Relaxed point defects in PbCdTl2K4Hg8S16 (F222)

Each is one defect in a periodic cell, named by the atoms that it adds and removes. Nearby atoms may have rearranged, and its site needn't be the most stable one. Unless it was free, the lattice is the bulk crystal's, which may come from another functional.

One interstitial Ag atom (AgCd2Hg16K8Pb2S32Tl4, net moment 1 μB), relaxed in r2SCAN with the lattice free:
65
Lattice="7.9662 0.0166 8.5106 -7.9327 -0.0015 8.4776 0.0185 -13.6059 16.975" pbc="T T T"
K -0.025 -0.029 4.318
S 2.533 -1.994 5.758
Hg 3.892 -0.078 5.875
Hg -0.063 -3.382 6.898
S -1.439 -1.504 6.989
Pb 7.92 -0.008 8.57
S 1.488 -1.478 9.935
S -1.347 -5.256 10.017
Hg 0.102 -3.347 10.041
S -6.476 -1.625 10.091
Hg -3.856 -0.053 11.132
S 2.69 -4.833 11.159
S -2.457 -1.942 11.239
S 5.425 -1.756 11.21
Tl -3.92 -3.429 12.715
Tl 4.072 -3.316 12.727
K 0.042 -0.001 12.653
K 0.388 -6.377 12.754
Ag -1.839 -8.631 13.421
S 2.539 -8.632 14.203
S -2.558 -4.982 14.245
S 5.444 -4.926 14.192
S 2.645 -1.803 14.217
Hg -4.065 -6.787 14.288
Hg 3.94 -6.738 14.292
Hg 0.077 -3.403 15.377
S -1.411 -1.583 15.352
Hg 0.156 -10.228 15.475
S -6.574 -5.308 15.486
S 1.55 -5.217 15.499
S -1.337 -8.418 15.715
K 3.993 -3.335 16.932
Pb 7.943 -6.799 17.023
Cd 0.205 -6.713 17.024
K -3.855 -3.337 16.997
S -1.39 -5.3 18.417
S -6.568 -8.318 18.494
S 1.527 -8.345 18.459
S -1.451 -11.968 18.629
Hg 0.008 -10.121 18.642
Hg 0.028 -3.452 18.604
S 2.514 -11.898 19.645
Hg 3.892 -6.896 19.641
Hg -3.797 -6.695 19.598
S 5.267 -8.836 19.725
S -2.527 -8.672 19.695
S 2.615 -4.928 19.715
K -0.017 -6.78 21.073
Tl -3.972 -10.175 21.193
Tl 3.623 -10.386 21.309
S 5.274 -11.761 22.737
S -2.5 -11.635 22.7
S 2.434 -8.626 22.731
Hg -3.836 -13.58 22.786
S -6.421 -12.13 23.878
S 1.433 -12.051 23.915
Hg -0.024 -10.229 23.909
S -1.442 -8.307 24.068
Cd 0.039 -13.593 25.433
K -4.003 -10.322 25.449
K 3.98 -10.266 25.49
S -1.408 -12.101 26.942
Hg -0.006 -10.24 27.068
Hg 3.917 -13.563 28.117
S 2.531 -11.654 28.226
